Relaxed structures: Ibam V6Si5(110) on Fm-3m TiN(100)

2 cells of V6Si5(110) on 9 of TiN(100), with [1-11] along [011]; the film is strained by +0.9% and −4.6% in the plane and +1.3% along its normal. The learned potential PET-MAD placed the film on the substrate, for up to three pairs of terminations. DFT then relaxed up to 6 Å on each side of the interface, with the rest of the substrate held and the rest of the film rigid, and the same atoms of each slab alone.

The interface (54 N, 40 Si, 54 Ti and 48 V atoms), relaxed in r2SCAN+rVV10:
196
Lattice="-8.9787 0 0 -2.9929 -8.9787 0 0 0 40.32" pbc="T T F"
N -8.977 -5.986 7.428
N -5.984 -5.986 7.428
N -2.992 -5.986 7.428
N -8.977 -2.993 7.428
N -5.984 -2.993 7.428
N -2.992 -2.993 7.428
N -8.977 0 7.428
N -5.984 0 7.428
N -2.991 0 7.428
Ti -10.475 -7.485 7.61
Ti -7.482 -7.485 7.61
Ti -4.489 -7.485 7.61
Ti -7.482 -4.492 7.61
Ti -4.489 -4.492 7.61
Ti -1.496 -4.492 7.61
Ti -7.482 -1.499 7.61
Ti -4.489 -1.499 7.61
Ti -1.496 -1.499 7.61
N -10.475 -7.484 9.591
N -7.482 -7.484 9.591
N -4.49 -7.484 9.591
Ti -8.981 -5.988 9.611
Ti -5.988 -5.988 9.611
Ti -2.995 -5.988 9.611
N -7.482 -4.491 9.591
N -4.49 -4.491 9.591
N -1.497 -4.491 9.591
Ti -8.981 -2.995 9.611
Ti -5.988 -2.995 9.611
Ti -2.995 -2.995 9.611
N -7.483 -1.498 9.591
N -4.49 -1.498 9.591
N -1.497 -1.498 9.591
Ti -5.988 -0.002 9.611
Ti -2.995 -0.002 9.611
Ti -0.002 -0.002 9.611
Ti -10.478 -7.482 11.691
Ti -7.485 -7.482 11.691
Ti -4.492 -7.482 11.691
N -8.979 -5.987 11.721
N -5.986 -5.987 11.721
N -2.993 -5.987 11.721
Ti -7.485 -4.49 11.691
Ti -4.492 -4.49 11.691
Ti -1.499 -4.49 11.691
N -8.979 -2.994 11.721
N -5.986 -2.994 11.721
N -2.993 -2.994 11.721
Ti -7.485 -1.497 11.691
Ti -4.492 -1.497 11.691
Ti -1.499 -1.497 11.691
N -5.986 -0.001 11.721
N -2.993 -0.001 11.721
N -0.001 -0.001 11.721
Ti -11.964 -8.971 13.832
Ti -8.976 -8.968 13.815
N -10.478 -7.483 13.823
N -7.485 -7.483 13.82
N -4.491 -7.48 13.797
Ti -8.986 -5.997 13.827
Ti -5.989 -5.99 13.806
Ti -2.989 -5.977 13.821
N -7.484 -4.493 13.797
N -4.493 -4.491 13.814
N -1.497 -4.492 13.82
Ti -8.992 -3.002 13.831
Ti -5.985 -2.989 13.826
Ti -2.999 -3 13.819
N -7.485 -1.497 13.806
N -4.495 -1.496 13.82
N -1.497 -1.495 13.799
Ti -3 -0.005 13.83
Ti -4.485 -7.45 15.889
Ti -7.488 -4.52 15.887
Ti -4.516 -4.495 15.946
N -8.981 -2.995 15.94
N -5.993 -2.994 15.92
N -2.993 -2.991 15.942
Ti -7.484 -1.5 15.898
Ti -1.492 -1.486 15.889
N -2.993 -0.002 15.92
N -0.001 0 15.94
Ti -10.487 -7.482 15.975
Ti -7.469 -7.484 15.97
N -8.984 -6.006 15.97
N -5.991 -5.989 15.955
N -2.991 -5.967 15.973
Ti -10.467 -4.501 15.966
Ti -4.503 -1.491 15.955
N -5.993 -0.002 15.973
N -4.497 -7.446 17.92
N -7.483 -4.527 17.929
N -10.421 -4.497 18.049
Ti -2.971 -2.964 18.032
Ti -8.994 -2.933 18.005
Ti -6.042 -2.943 17.973
Ti -8.975 -0.073 17.999
Ti -2.944 -0.06 17.969
N -7.44 -7.56 18.112
N -10.528 -7.48 18.056
Ti -8.959 -6.08 18.106
Ti -3.016 -5.871 18.133
N -4.534 -4.417 18.077
N -7.513 -1.512 18.1
N -4.498 -1.492 18.05
N -1.47 -1.486 18.071
Ti -6.024 -0.024 18.137
Ti -5.983 -5.975 18.171
Si -4.43 -7.598 19.784
Si -7.555 -4.403 19.819
V -10.957 -7.513 20.006
V -10.011 -4.438 20.02
V -4.499 -1.488 20.029
V -6.947 -7.968 20.159
V -5.099 -3.944 20.196
Si -2.859 -3.129 20.413
V -7.481 -1.949 20.4
V -1.484 -1.076 20.439
Si -9.183 -8.87 20.617
V -5.983 -5.992 20.73
V -8.824 -6.425 21.09
V -3.051 -5.605 21.066
Si -9.238 -2.639 22.184
Si -3.354 -0.512 22.245
Si -8.495 -0.398 22.178
V -4.429 -7.657 22.345
Si -5.569 -2.451 22.359
Si -10.711 -7.146 22.497
Si -10.003 -4.882 22.516
Si -4.914 -4.904 22.514
Si -7.016 -6.991 22.612
V -7.389 -4.354 22.593
V -2.957 -3.104 22.629
V -8.773 -8.848 22.888
V -1.471 -1.067 23.702
V -3.04 -5.592 23.805
V -7.378 -1.9 24.117
V -8.84 -6.362 24.221
V -4.356 -1.502 24.467
V -11.034 -8.321 24.551
V -6.581 -8.255 24.561
V -5.853 -5.994 24.57
V -9.52 -3.701 24.562
V -5.125 -3.713 24.571
Si -4.258 -7.706 24.858
Si -2.789 -3.229 24.953
Si -8.865 -8.827 25.336
Si -7.368 -4.338 25.336
Si -10.742 -5.836 25.713
Si -9.246 -1.347 25.713
Si -4.053 -5.293 26.058
Si -2.557 -0.804 26.058
Si -7.426 -6.79 26.438
Si -5.93 -2.301 26.438
Si -3.058 -7.929 26.919
Si -1.561 -3.44 26.919
V -5.276 -7.375 27.139
V -3.78 -2.885 27.139
V -9.7 -7.388 27.201
V -8.953 -5.143 27.208
V -8.204 -2.899 27.201
V -7.457 -0.653 27.208
V -5.994 -4.751 27.53
V -4.497 -0.262 27.53
V -2.775 -5.572 27.986
V -1.278 -1.083 27.986
Si -9.356 -8.722 29.204
V -7.407 -6.803 29.215
Si -7.86 -4.232 29.204
V -5.911 -2.314 29.215
Si -5.549 -8.491 29.303
Si -4.781 -6.258 29.27
Si -4.052 -4.002 29.303
Si -3.284 -1.769 29.27
V -2.882 -7.982 29.354
Si -9.881 -6.097 29.352
V -1.386 -3.492 29.354
Si -8.385 -1.607 29.352
V -6.016 -4.712 30.63
V -4.52 -0.223 30.63
V -2.847 -5.527 30.939
V -1.351 -1.038 30.939
V -8.792 -5.157 31.337
V -7.296 -0.668 31.337
V -9.574 -7.471 31.353
V -5.087 -7.333 31.429
V -8.078 -2.982 31.353
V -3.591 -2.844 31.429
Si -2.904 -7.962 31.861
Si -7.309 -6.943 31.926
Si -1.407 -3.472 31.861
Si -5.812 -2.454 31.926
Si -4.655 -4.825 32.62
Si -3.159 -0.335 32.62
Si -6.989 -4.62 32.978
Si -5.492 -0.13 32.978

The strained slab of Ibam V6Si5(110) alone (40 Si and 48 V atoms), relaxed in r2SCAN+rVV10:
88
Lattice="-8.9787 0 0 -2.9929 -8.9787 0 0 0 26.88" pbc="T T F"
Si -4.447 -7.686 6.78
Si -2.95 -3.197 6.78
Si -9.057 -8.763 6.931
Si -7.561 -4.274 6.931
V -11.26 -8.201 7.438
V -9.764 -3.712 7.438
V -6.748 -8.189 7.484
V -6.001 -5.995 7.527
V -5.251 -3.699 7.484
V -4.504 -1.506 7.527
V -8.832 -6.383 7.984
V -3.044 -5.609 7.95
V -7.335 -1.894 7.984
V -1.549 -1.12 7.95
V -4.492 -7.634 9.406
V -2.995 -3.145 9.406
Si -10.74 -7.113 9.492
Si -4.958 -5.02 9.476
Si -10.032 -4.866 9.505
Si -9.244 -2.624 9.492
Si -3.462 -0.531 9.476
Si -8.536 -0.377 9.504
Si -7.04 -6.905 9.58
Si -5.544 -2.416 9.58
V -8.901 -8.823 9.652
V -7.404 -4.333 9.652
V -3.074 -5.566 10.82
V -1.578 -1.077 10.82
V -8.872 -6.364 11.249
V -7.376 -1.874 11.249
V -6.654 -8.22 11.608
V -5.904 -5.986 11.598
V -5.157 -3.731 11.608
V -4.407 -1.497 11.598
V -11.072 -8.232 11.66
V -9.575 -3.742 11.66
Si -4.317 -7.699 11.92
Si -2.821 -3.209 11.92
Si -8.914 -8.816 12.381
Si -7.418 -4.326 12.381
Si -10.792 -5.825 12.758
Si -9.295 -1.335 12.758
Si -4.103 -5.282 13.103
Si -2.606 -0.792 13.103
Si -7.476 -6.779 13.482
Si -5.979 -2.29 13.482
Si -3.107 -7.918 13.964
Si -1.611 -3.429 13.964
V -9.75 -7.377 14.246
V -5.326 -7.363 14.184
V -8.253 -2.888 14.246
V -3.829 -2.874 14.184
V -9.003 -5.131 14.253
V -7.506 -0.642 14.253
V -6.043 -4.739 14.575
V -4.547 -0.25 14.575
V -2.824 -5.561 15.03
V -1.328 -1.071 15.03
Si -9.406 -8.711 16.249
Si -7.909 -4.221 16.249
Si -5.598 -8.48 16.348
V -7.456 -6.792 16.26
Si -4.83 -6.247 16.314
Si -4.102 -3.99 16.348
V -5.96 -2.303 16.26
Si -3.334 -1.758 16.314
V -2.932 -7.97 16.399
Si -9.931 -6.085 16.396
V -1.435 -3.481 16.399
Si -8.434 -1.596 16.396
V -6.066 -4.701 17.675
V -4.569 -0.212 17.675
V -2.896 -5.516 17.983
V -1.4 -1.026 17.983
V -9.624 -7.46 18.398
V -8.841 -5.146 18.382
V -8.127 -2.97 18.398
V -7.345 -0.657 18.382
V -5.136 -7.322 18.473
V -3.64 -2.833 18.473
Si -2.953 -7.95 18.905
Si -1.457 -3.461 18.905
Si -7.358 -6.932 18.971
Si -5.862 -2.443 18.971
Si -4.705 -4.813 19.664
Si -3.208 -0.324 19.664
Si -7.038 -4.608 20.023
Si -5.542 -0.119 20.023

The interface (54 N, 40 Si, 54 Ti and 48 V atoms), relaxed in r2SCAN+rVV10:
196
Lattice="-8.9787 0 0 -2.9929 -8.9787 0 0 0 40.32" pbc="T T F"
N -8.977 -5.986 7.24
N -5.984 -5.986 7.24
N -2.992 -5.986 7.24
N -8.977 -2.993 7.24
N -5.984 -2.993 7.24
N -2.992 -2.993 7.24
N -8.977 0 7.24
N -5.984 0 7.24
N -2.991 0 7.24
Ti -10.475 -7.485 7.423
Ti -7.482 -7.485 7.423
Ti -4.489 -7.485 7.423
Ti -7.482 -4.492 7.423
Ti -4.489 -4.492 7.423
Ti -1.496 -4.492 7.423
Ti -7.482 -1.499 7.423
Ti -4.489 -1.499 7.423
Ti -1.496 -1.499 7.423
N -10.475 -7.484 9.403
N -7.482 -7.484 9.403
N -4.49 -7.484 9.403
Ti -8.981 -5.988 9.424
Ti -5.988 -5.988 9.424
Ti -2.995 -5.988 9.424
N -7.482 -4.491 9.403
N -4.49 -4.491 9.403
N -1.497 -4.491 9.403
Ti -8.981 -2.995 9.424
Ti -5.988 -2.995 9.424
Ti -2.995 -2.995 9.424
N -7.483 -1.498 9.403
N -4.49 -1.498 9.403
N -1.497 -1.498 9.403
Ti -5.988 -0.002 9.424
Ti -2.995 -0.002 9.424
Ti -0.002 -0.002 9.424
Ti -10.478 -7.482 11.504
Ti -7.485 -7.482 11.504
Ti -4.492 -7.482 11.504
N -8.979 -5.987 11.533
N -5.986 -5.987 11.533
N -2.993 -5.987 11.533
Ti -7.485 -4.49 11.504
Ti -4.492 -4.49 11.504
Ti -1.499 -4.49 11.504
N -8.979 -2.994 11.533
N -5.986 -2.994 11.533
N -2.993 -2.994 11.533
Ti -7.485 -1.497 11.504
Ti -4.492 -1.497 11.504
Ti -1.499 -1.497 11.504
N -5.986 -0.001 11.533
N -2.993 -0.001 11.533
N -0.001 -0.001 11.533
N -10.479 -7.489 13.6
N -7.489 -7.484 13.604
N -4.497 -7.487 13.604
Ti -5.992 -5.979 13.639
Ti -2.996 -5.992 13.629
N -7.486 -4.489 13.607
N -4.497 -4.487 13.594
N -1.499 -4.491 13.606
Ti -5.995 -2.984 13.641
Ti -2.998 -2.99 13.65
N -7.489 -1.5 13.616
N -4.496 -1.498 13.612
N -1.5 -1.5 13.641
Ti -3 -0.007 13.645
Ti -8.986 -5.99 13.656
Ti -8.98 -2.991 13.674
Ti -8.981 -0.011 13.661
Ti -5.996 -0.009 13.658
Ti -10.493 -7.492 15.71
Ti -7.47 -7.482 15.713
Ti -4.507 -7.503 15.727
N -5.996 -5.984 15.749
N -3 -5.989 15.698
Ti -7.495 -4.49 15.724
Ti -4.503 -4.496 15.711
Ti -1.505 -4.474 15.731
Ti -7.505 -1.509 15.745
Ti -4.478 -1.505 15.746
N -8.989 -5.996 15.767
N -8.989 -2.996 15.8
N -5.997 -2.995 15.783
N -2.998 -2.998 15.776
Ti -1.51 -1.482 15.795
N -5.993 -0.006 15.782
N -3.008 -0.002 15.765
N -0.006 -0.004 15.791
Ti -3.003 -6.004 17.733
N -4.489 -4.481 17.741
Ti -11.908 -8.909 17.828
Ti -6.079 -8.873 17.842
N -7.508 -7.465 17.811
N -4.503 -7.486 17.823
Ti -8.998 -6.033 17.793
Ti -6.002 -5.939 17.836
N -10.465 -4.488 17.812
Ti -8.92 -3.083 17.826
Ti -3.075 -3.083 17.817
N -4.509 -1.544 17.814
Ti -6.008 -0.021 17.794
N -10.477 -7.489 17.85
N -7.51 -4.497 17.855
Ti -5.988 -2.995 17.86
N -7.488 -1.498 17.871
N -1.517 -1.492 18.035
Si -1.496 -1.304 19.836
Si -3.091 -5.582 20.158
Si -5.526 -5.094 20.332
Si -3.914 -0.362 20.275
Si -8.68 -6.721 20.924
Si -2.74 -3.281 20.9
Si -7.158 -2.266 20.914
Si -4.314 -7.77 21.072
V -4.961 -2.74 21.432
V -6.466 -7.131 21.498
V -9.443 -2.765 21.538
V -8.765 -0.545 21.499
V -10.965 -7.25 21.553
V -10.212 -5.036 21.663
V -5.807 -0.194 21.941
V -7.303 -4.619 22.098
V -2.553 -0.936 22.156
V -4.119 -5.435 22.285
Si -10.709 -8.576 23.549
V -8.719 -6.67 23.505
V -7.192 -2.17 23.515
Si -6.791 -8.377 23.594
Si -9.208 -4.031 23.596
Si -5.306 -3.861 23.624
Si -4.509 -1.652 23.587
V -4.159 -7.834 23.716
Si -6.026 -6.136 23.66
Si -2.255 -5.958 23.704
V -2.671 -3.364 23.661
Si -0.738 -1.45 23.665
V -7.33 -4.58 24.935
V -5.817 -0.089 24.909
V -4.097 -5.392 25.394
V -2.61 -0.906 25.368
V -10.881 -7.253 25.717
V -10.133 -5.008 25.711
V -9.384 -2.764 25.717
V -8.636 -0.519 25.711
V -6.328 -7.268 25.78
V -4.831 -2.779 25.78
Si -8.544 -6.711 26.005
Si -7.048 -2.221 26.005
Si -4.176 -7.852 26.484
Si -2.68 -3.363 26.484
Si -6.054 -4.861 26.861
Si -4.557 -0.372 26.861
Si -9.839 -8.807 27.206
Si -8.343 -4.318 27.206
Si -2.737 -5.815 27.585
Si -1.241 -1.326 27.585
Si -7.339 -6.93 28.044
Si -5.843 -2.441 28.044
V -5.748 -8.639 28.344
V -9.564 -6.394 28.282
V -4.998 -6.408 28.33
V -4.252 -4.15 28.344
V -8.068 -1.905 28.282
V -3.501 -1.918 28.33
V -2.789 -8.263 28.68
V -1.293 -3.774 28.68
V -7.077 -4.587 29.127
V -5.58 -0.098 29.127
Si -4.597 -7.72 30.347
V -2.726 -5.8 30.318
Si -3.1 -3.23 30.347
V -1.229 -1.311 30.318
Si -9.886 -7.523 30.429
Si -9.095 -5.273 30.423
Si -5.191 -5.133 30.448
Si -8.389 -3.034 30.429
Si -7.599 -0.784 30.423
Si -3.695 -0.643 30.448
V -7.168 -7.018 30.533
V -5.672 -2.528 30.533
V -2.814 -8.245 31.952
V -7.112 -4.552 31.971
V -1.317 -3.755 31.952
V -5.616 -0.062 31.971
V -5.663 -8.614 32.381
V -4.167 -4.124 32.381
V -4.934 -6.453 32.47
V -9.413 -6.42 32.48
V -3.437 -1.964 32.47
V -7.917 -1.931 32.48
Si -2.62 -5.858 32.971
Si -1.124 -1.369 32.971
Si -7.249 -6.947 33.109
Si -5.752 -2.457 33.109

The strained slab of Ibam V6Si5(110) alone (40 Si and 48 V atoms), relaxed in r2SCAN+rVV10:
88
Lattice="-8.9787 0 0 -2.9929 -8.9787 0 0 0 26.88" pbc="T T F"
Si -3.159 -5.629 6.849
Si -1.663 -1.14 6.849
Si -5.471 -5.404 7.155
Si -3.975 -0.915 7.155
Si -4.329 -7.741 7.885
Si -8.715 -6.717 7.889
Si -2.833 -3.252 7.885
Si -7.218 -2.228 7.889
V -6.542 -7.313 8.399
V -5.045 -2.824 8.399
V -11.015 -7.23 8.458
V -10.3 -5.037 8.476
V -9.518 -2.74 8.458
V -8.804 -0.547 8.476
V -7.255 -4.661 8.866
V -5.758 -0.172 8.866
V -4.11 -5.429 9.178
V -2.614 -0.94 9.178
V -8.768 -6.678 10.427
V -7.271 -2.188 10.427
Si -10.723 -8.568 10.458
Si -6.067 -6.17 10.522
Si -9.227 -4.078 10.458
Si -4.571 -1.681 10.522
Si -6.848 -8.394 10.559
V -4.2 -7.854 10.57
Si -2.27 -5.953 10.606
Si -5.352 -3.904 10.559
V -2.704 -3.365 10.57
Si -0.773 -1.463 10.606
V -7.368 -4.609 11.834
V -5.872 -0.119 11.834
V -4.131 -5.412 12.303
V -2.635 -0.923 12.303
V -10.914 -7.269 12.631
V -10.166 -5.024 12.624
V -9.418 -2.78 12.631
V -8.67 -0.535 12.624
V -6.361 -7.284 12.693
V -4.865 -2.795 12.693
Si -8.578 -6.727 12.918
Si -7.082 -2.237 12.918
Si -4.21 -7.868 13.397
Si -2.713 -3.378 13.397
Si -6.087 -4.877 13.774
Si -4.591 -0.388 13.774
Si -9.873 -8.823 14.119
Si -8.377 -4.334 14.119
Si -2.771 -5.831 14.499
Si -1.275 -1.342 14.499
Si -7.373 -6.946 14.957
Si -5.877 -2.457 14.957
V -9.598 -6.41 15.195
V -5.031 -6.423 15.243
V -8.101 -1.921 15.195
V -3.535 -1.934 15.243
V -5.782 -8.655 15.258
V -4.285 -4.166 15.258
V -2.823 -8.279 15.593
V -1.327 -3.79 15.593
V -7.111 -4.603 16.041
V -5.614 -0.114 16.041
V -2.759 -5.816 17.231
V -1.263 -1.327 17.231
Si -4.631 -7.735 17.26
Si -9.919 -7.539 17.342
Si -9.129 -5.289 17.336
Si -3.134 -3.246 17.26
Si -8.423 -3.049 17.342
Si -7.632 -0.8 17.336
V -7.202 -7.034 17.446
Si -5.225 -5.149 17.361
V -5.706 -2.544 17.446
Si -3.728 -0.659 17.361
V -2.848 -8.26 18.865
V -7.146 -4.568 18.885
V -1.351 -3.771 18.865
V -5.65 -0.078 18.885
V -5.697 -8.63 19.295
V -4.2 -4.14 19.295
V -4.967 -6.469 19.383
V -9.447 -6.436 19.393
V -3.471 -1.98 19.383
V -7.95 -1.947 19.393
Si -2.654 -5.874 19.884
Si -1.158 -1.385 19.884
Si -7.283 -6.962 20.022
Si -5.786 -2.473 20.022
